Relaxed structures: P63/mmc Ta4AlC3(0001) on Fm-3m Co2FeAl(111)

7 cells of Ta4AlC3(0001) on 4 of Co2FeAl(111), with [41-50] along [10-1]; the film is strained by −3.3% and −3.3% in the plane and +3.1% along its normal. The learned potential PET-MAD placed the film on the substrate, for up to three pairs of terminations. DFT then relaxed up to 6 Å on each side of the interface, with the rest of the substrate held and the rest of the film rigid, and the same atoms of each slab alone.

The interface (23 Al, 21 C, 32 Co, 16 Fe and 28 Ta atoms), relaxed in r2SCAN+rVV10:
120
Lattice="7.9814 0 0 -3.9907 6.9121 0 0 0 38.4" pbc="T T F"
Co 0 0 7.044
Co 3.991 0 7.044
Co -1.995 3.456 7.044
Co 1.995 3.456 7.044
Al 1.995 1.152 7.859
Al 5.986 1.152 7.859
Al 0 4.608 7.859
Al 3.991 4.608 7.859
Co 0 2.304 8.673
Co 3.991 2.304 8.673
Co -1.995 5.76 8.673
Co 1.995 5.76 8.673
Fe 0 0 9.488
Fe 3.991 0 9.488
Fe -1.995 3.456 9.488
Fe 1.995 3.456 9.488
Co 1.995 1.152 10.303
Co 5.986 1.152 10.303
Co 0 4.608 10.303
Co 3.991 4.608 10.303
Al 0 2.304 11.117
Al 3.991 2.304 11.117
Al -1.995 5.76 11.117
Al 1.995 5.76 11.117
Co 0 0 11.932
Co 3.991 0 11.932
Co -1.995 3.456 11.932
Co 1.995 3.456 11.932
Fe 1.995 1.152 12.746
Fe 5.986 1.152 12.746
Fe 0 4.608 12.746
Fe 3.991 4.608 12.746
Co 0 2.304 13.561
Co 3.991 2.304 13.561
Co -1.995 5.76 13.561
Co 1.995 5.76 13.561
Al 0 0.002 14.335
Al -1.996 3.457 14.359
Al 1.996 3.454 14.359
Al 0.002 6.91 14.36
Co 2.003 1.152 15.214
Co 5.983 1.157 15.213
Co 0.001 4.607 15.219
Co 3.986 4.606 15.212
Fe -0.001 2.305 15.998
Fe 3.987 2.305 16.012
Fe -1.994 5.76 15.998
Fe 1.992 5.758 16
Co 7.978 0 16.711
Co 3.989 0 16.807
Co 1.988 3.456 16.807
Co 5.984 3.457 16.803
Al 1.996 1.166 17.704
Al 5.971 1.15 17.707
Al -0.004 4.61 17.724
Al 4.001 4.599 17.705
Co -0.031 2.296 18.617
Co 2.015 5.742 18.609
Co -1.992 5.792 18.616
Co 3.988 2.304 18.681
Fe -0.001 0 18.968
Fe 1.958 3.435 19.09
Fe -1.994 3.498 19.088
Fe 0.034 6.885 19.091
Ta 2.832 1.008 21.136
Ta 5.709 1.938 21.125
Ta 3.459 3.971 21.125
Ta 0.524 2.963 21.187
Ta -1.676 4.981 21.19
Ta 1.172 5.883 21.198
Ta 0.007 0.002 21.343
C 6.256 0.32 22.438
C 1.157 1.345 22.433
C 4.002 2.307 22.37
C -1.159 3.289 22.427
C 1.736 4.254 22.425
C 4.597 5.248 22.433
C -0.547 6.281 22.429
Ta 4.577 0.667 23.719
Ta 2.295 2.64 23.717
Ta 5.139 3.622 23.718
Ta 0.014 4.616 23.736
Ta -0.562 1.651 23.754
Ta 2.865 5.593 23.757
Ta -2.264 6.588 23.755
C 2.862 0.993 25.097
C 5.704 1.974 25.102
C 0.584 2.965 25.098
C 3.434 3.94 25.102
C -1.701 4.929 25.097
C 1.143 5.926 25.096
C -3.981 6.91 25.107
Ta 6.281 0.324 26.442
Ta 1.15 1.311 26.442
Ta 4.001 2.299 26.442
Ta -1.13 3.286 26.442
Ta 1.72 4.274 26.442
Ta 4.571 5.261 26.442
Ta -0.56 6.248 26.442
C 4.57 0.655 27.764
C -0.561 1.642 27.764
C 2.29 2.63 27.764
C 5.14 3.617 27.764
C 0.009 4.604 27.764
C 2.86 5.592 27.764
C -2.271 6.579 27.764
Ta 2.859 0.985 29.025
Ta 5.709 1.973 29.025
Ta 0.578 2.96 29.025
Ta 3.429 3.948 29.025
Ta -1.702 4.935 29.025
Ta 1.148 5.923 29.025
Ta -3.982 6.91 29.025
Al 6.284 0.317 31.258
Al 1.153 1.304 31.258
Al 4.004 2.292 31.258
Al -1.127 3.279 31.258
Al 1.723 4.267 31.258
Al 4.574 5.254 31.258
Al -0.557 6.242 31.258

The strained slab of P63/mmc Ta4AlC3(0001) alone (7 Al, 21 C and 28 Ta atoms), relaxed in r2SCAN+rVV10:
56
Lattice="7.9814 0 0 -3.9907 6.9121 0 0 0 24" pbc="T T F"
Ta 7.973 0.012 7.009
Ta 2.842 1 7.009
Ta 5.693 1.987 7.009
Ta 0.562 2.975 7.009
Ta 3.413 3.962 7.009
Ta -1.718 4.95 7.009
Ta 1.132 5.937 7.009
C 6.267 0.338 8.201
C 1.136 1.326 8.201
C 3.987 2.313 8.201
C -1.144 3.3 8.201
C 1.707 4.288 8.201
C 4.557 5.275 8.201
C -0.574 6.263 8.201
Ta 4.56 0.667 9.521
Ta -0.571 1.654 9.521
Ta 2.28 2.642 9.521
Ta 5.13 3.629 9.521
Ta -0.001 4.617 9.521
Ta 2.85 5.604 9.521
Ta -2.281 6.591 9.521
C -0.002 0.007 10.887
C 2.848 0.995 10.887
C 5.699 1.982 10.887
C 0.568 2.97 10.887
C 3.418 3.957 10.887
C -1.713 4.944 10.887
C 1.138 5.932 10.887
Ta 6.275 0.334 12.23
Ta 1.144 1.322 12.23
Ta 3.994 2.309 12.23
Ta -1.137 3.296 12.23
Ta 1.714 4.284 12.23
Ta 4.564 5.271 12.23
Ta -0.566 6.259 12.23
C 4.564 0.665 13.552
C -0.567 1.653 13.552
C 2.284 2.64 13.552
C 5.134 3.627 13.552
C 0.003 4.615 13.552
C 2.854 5.602 13.552
C -2.277 6.59 13.552
Ta 0.002 0.008 14.813
Ta 2.853 0.996 14.813
Ta 5.703 1.983 14.813
Ta 0.572 2.971 14.813
Ta 3.423 3.958 14.813
Ta -1.708 4.946 14.813
Ta 1.142 5.933 14.813
Al 6.278 0.327 17.047
Al 1.147 1.315 17.047
Al 3.998 2.302 17.047
Al -1.133 3.289 17.047
Al 1.717 4.277 17.047
Al 4.568 5.264 17.047
Al -0.563 6.252 17.047

The interface (23 Al, 21 C, 32 Co, 16 Fe and 28 Ta atoms), relaxed in r2SCAN+rVV10:
120
Lattice="7.9814 0 0 -3.9907 6.9121 0 0 0 38.4" pbc="T T F"
Al 1.995 1.152 7.086
Al 5.986 1.152 7.086
Al 0 4.608 7.086
Al 3.991 4.608 7.086
Co 0 2.304 7.901
Co 3.991 2.304 7.901
Co -1.995 5.76 7.901
Co 1.995 5.76 7.901
Fe 0 0 8.715
Fe 3.991 0 8.715
Fe -1.995 3.456 8.715
Fe 1.995 3.456 8.715
Co 1.995 1.152 9.53
Co 5.986 1.152 9.53
Co 0 4.608 9.53
Co 3.991 4.608 9.53
Al 0 2.304 10.344
Al 3.991 2.304 10.344
Al -1.995 5.76 10.344
Al 1.995 5.76 10.344
Co 0 0 11.159
Co 3.991 0 11.159
Co -1.995 3.456 11.159
Co 1.995 3.456 11.159
Fe 1.995 1.152 11.974
Fe 5.986 1.152 11.974
Fe 0 4.608 11.974
Fe 3.991 4.608 11.974
Co 0 2.304 12.788
Co 3.991 2.304 12.788
Co -1.995 5.76 12.788
Co 1.995 5.76 12.788
Al 0 0 13.603
Al 3.991 0 13.603
Al -1.995 3.456 13.603
Al 1.995 3.456 13.603
Co 2 1.153 14.425
Co 5.984 1.154 14.42
Co 0 4.607 14.42
Co 3.99 4.604 14.423
Fe -0.001 2.312 15.248
Fe -1.988 5.757 15.249
Fe 1.989 5.755 15.248
Fe 3.991 2.303 15.252
Co 0.002 0.002 16.006
Co 3.993 0.005 16.081
Co 1.999 3.449 16.083
Co 5.979 3.455 16.082
Al 2.007 1.153 16.814
Al 5.979 1.162 16.808
Al -0.001 4.607 16.812
Al 3.986 4.597 16.809
Co -0.008 2.33 17.772
Co 1.977 5.739 17.764
Co -1.97 5.751 17.778
Co 3.994 2.303 17.91
Fe 7.972 0.001 18.347
Fe 3.94 0 18.572
Fe 6.008 3.41 18.574
Fe 2.024 3.496 18.566
Co 6.045 0.976 19.133
Co 1.803 1.174 19.14
Co 4.105 4.767 19.134
Co 0.004 4.606 19.16
Ta 0.009 0 21.038
Ta 0.571 2.942 20.995
Ta -1.711 4.965 20.991
Ta 1.174 5.934 20.996
Ta 2.91 0.993 21.142
Ta 5.689 2.019 21.144
Ta 3.411 3.917 21.143
C 4.599 0.648 22.349
C -0.566 1.651 22.295
C 2.263 2.62 22.348
C 5.136 3.659 22.345
C 0.008 4.611 22.275
C 2.86 5.595 22.296
C -2.27 6.593 22.294
Ta 6.29 0.328 23.621
Ta 1.139 1.31 23.62
Ta -1.125 3.3 23.621
Ta 1.706 4.286 23.619
Ta 4.564 5.277 23.624
Ta -0.562 6.242 23.621
Ta 3.998 2.304 23.673
C 0.01 0.007 25.001
C 2.858 0.986 24.992
C 5.718 1.983 24.994
C 0.58 2.967 24.987
C 3.425 3.961 24.994
C -1.699 4.943 24.988
C 1.151 5.929 24.988
Ta 4.572 0.666 26.33
Ta -0.559 1.654 26.33
Ta 2.291 2.641 26.33
Ta 5.142 3.628 26.33
Ta 0.011 4.616 26.33
Ta 2.861 5.603 26.33
Ta -2.269 6.591 26.33
C 6.28 0.338 27.652
C 1.149 1.325 27.652
C 4 2.312 27.652
C -1.131 3.3 27.652
C 1.719 4.287 27.652
C 4.57 5.275 27.652
C -0.561 6.262 27.652
Ta 0.007 0.008 28.914
Ta 2.858 0.996 28.914
Ta 5.708 1.983 28.914
Ta 0.577 2.97 28.914
Ta 3.428 3.958 28.914
Ta -1.703 4.945 28.914
Ta 1.147 5.933 28.914
Al 4.579 0.665 31.147
Al -0.551 1.653 31.147
Al 2.299 2.64 31.147
Al 5.149 3.628 31.147
Al 0.019 4.615 31.147
Al 2.869 5.603 31.147
Al -2.262 6.59 31.147

The interface (23 Al, 21 C, 32 Co, 16 Fe and 28 Ta atoms), relaxed in r2SCAN+rVV10:
120
Lattice="7.9814 0 0 -3.9907 6.9121 0 0 0 38.4" pbc="T T F"
Al 1.995 1.152 7.362
Al 5.986 1.152 7.362
Al 0 4.608 7.362
Al 3.991 4.608 7.362
Co 0 2.304 8.177
Co 3.991 2.304 8.177
Co -1.995 5.76 8.177
Co 1.995 5.76 8.177
Fe 0 0 8.992
Fe 3.991 0 8.992
Fe -1.995 3.456 8.992
Fe 1.995 3.456 8.992
Co 1.995 1.152 9.806
Co 5.986 1.152 9.806
Co 0 4.608 9.806
Co 3.991 4.608 9.806
Al 0 2.304 10.621
Al 3.991 2.304 10.621
Al -1.995 5.76 10.621
Al 1.995 5.76 10.621
Co 0 0 11.435
Co 3.991 0 11.435
Co -1.995 3.456 11.435
Co 1.995 3.456 11.435
Fe 1.995 1.152 12.25
Fe 5.986 1.152 12.25
Fe 0 4.608 12.25
Fe 3.991 4.608 12.25
Co 0 2.304 13.065
Co 3.991 2.304 13.065
Co -1.995 5.76 13.065
Co 1.995 5.76 13.065
Al 0 0 13.879
Al 3.991 0 13.879
Al -1.995 3.456 13.879
Al 1.995 3.456 13.879
Co 1.997 1.153 14.714
Co 5.985 1.15 14.712
Co 0.001 4.608 14.701
Co 3.992 4.606 14.714
Fe 0 2.305 15.509
Fe 3.992 2.302 15.536
Fe -1.993 5.758 15.509
Fe 1.995 5.759 15.508
Co 3.995 0.002 16.333
Co 2 3.452 16.332
Co 5.984 3.453 16.332
Co -3.991 6.911 16.303
Al -0.001 4.606 17.132
Al 2.014 1.162 17.163
Al 5.967 1.161 17.164
Al 3.992 4.586 17.162
Co -0.002 2.31 17.984
Co -1.989 5.758 17.982
Co 1.991 5.752 17.983
Co 3.99 2.302 18.183
Fe -0.001 0 18.621
Fe -1.948 3.47 18.709
Fe 1.956 3.492 18.709
Fe -0.017 6.861 18.712
Co 1.902 1.137 19.62
Co 6.044 1.081 19.621
Co -0.002 4.604 19.606
Co 4.016 4.699 19.617
Al -0.007 2.461 20.537
Al -1.855 5.685 20.534
Al 1.853 5.684 20.535
Al 3.99 0.803 20.937
Al 2.675 3.065 20.939
Al 5.297 3.068 20.937
Al 7.98 0 20.968
Ta 6.237 0.361 23.049
Ta 1.177 1.347 23.053
Ta -1.11 3.325 23.145
Ta 4.565 5.241 23.057
Ta -0.564 6.231 23.149
Ta 3.992 2.316 23.207
Ta 1.681 4.305 23.151
C -0.555 1.647 24.312
C 2.852 5.625 24.315
C -2.297 6.586 24.315
C 4.559 0.652 24.383
C 2.266 2.656 24.383
C 5.147 3.638 24.381
C 0 4.62 24.383
Ta -0.002 0.014 25.627
Ta 2.837 0.996 25.663
Ta 5.708 1.983 25.663
Ta 0.567 2.972 25.663
Ta 3.42 3.973 25.663
Ta -1.716 4.953 25.661
Ta 1.142 5.94 25.662
C 6.272 0.339 27.016
C 1.141 1.327 27.016
C 3.992 2.314 27.016
C -1.139 3.301 27.016
C 1.712 4.289 27.016
C 4.562 5.276 27.016
C -0.569 6.264 27.016
Ta 4.561 0.67 28.375
Ta -0.569 1.658 28.375
Ta 2.281 2.645 28.375
Ta 5.132 3.632 28.375
Ta 0.001 4.62 28.375
Ta 2.851 5.607 28.375
Ta -2.28 6.595 28.375
C -0.003 0.011 29.688
C 2.848 0.998 29.688
C 5.698 1.986 29.688
C 0.567 2.973 29.688
C 3.418 3.961 29.688
C -1.713 4.948 29.688
C 1.137 5.936 29.688
Ta 6.264 0.341 30.943
Ta 1.133 1.328 30.943
Ta 3.984 2.315 30.943
Ta -1.147 3.303 30.943
Ta 1.703 4.29 30.943
Ta 4.554 5.278 30.943
Ta -0.577 6.265 30.943

The strained slab of P63/mmc Ta4AlC3(0001) alone (7 Al, 21 C and 28 Ta atoms), relaxed in r2SCAN+rVV10:
56
Lattice="7.9814 0 0 -3.9907 6.9121 0 0 0 24" pbc="T T F"
Al 7.976 0.001 6.93
Al 2.845 0.988 6.93
Al 5.695 1.976 6.93
Al 0.564 2.963 6.93
Al 3.415 3.951 6.93
Al -1.716 4.938 6.93
Al 1.134 5.926 6.93
Ta 6.261 0.335 9.223
Ta 1.13 1.323 9.223
Ta 3.98 2.31 9.223
Ta -1.15 3.297 9.223
Ta 1.7 4.285 9.223
Ta 4.551 5.272 9.223
Ta -0.58 6.26 9.223
C 4.55 0.666 10.46
C -0.58 1.653 10.46
C 2.27 2.641 10.46
C 5.12 3.628 10.46
C -0.01 4.616 10.46
C 2.84 5.603 10.46
C -2.291 6.59 10.46
Ta 7.962 0.011 11.769
Ta 2.831 0.998 11.769
Ta 5.681 1.986 11.769
Ta 0.55 2.973 11.769
Ta 3.401 3.961 11.769
Ta -1.73 4.948 11.769
Ta 1.12 5.936 11.769
C 6.261 0.337 13.12
C 1.13 1.325 13.12
C 3.98 2.312 13.12
C -1.151 3.3 13.12
C 1.7 4.287 13.12
C 4.55 5.274 13.12
C -0.581 6.262 13.12
Ta 4.55 0.668 14.479
Ta -0.581 1.656 14.479
Ta 2.269 2.643 14.479
Ta 5.12 3.631 14.479
Ta -0.011 4.618 14.479
Ta 2.839 5.606 14.479
Ta -2.292 6.593 14.479
C 7.967 0.009 15.792
C 2.836 0.997 15.792
C 5.686 1.984 15.792
C 0.555 2.971 15.792
C 3.406 3.959 15.792
C -1.725 4.946 15.792
C 1.125 5.934 15.792
Ta 6.252 0.339 17.047
Ta 1.121 1.326 17.047
Ta 3.972 2.314 17.047
Ta -1.159 3.301 17.047
Ta 1.692 4.289 17.047
Ta 4.542 5.276 17.047
Ta -0.589 6.263 17.047
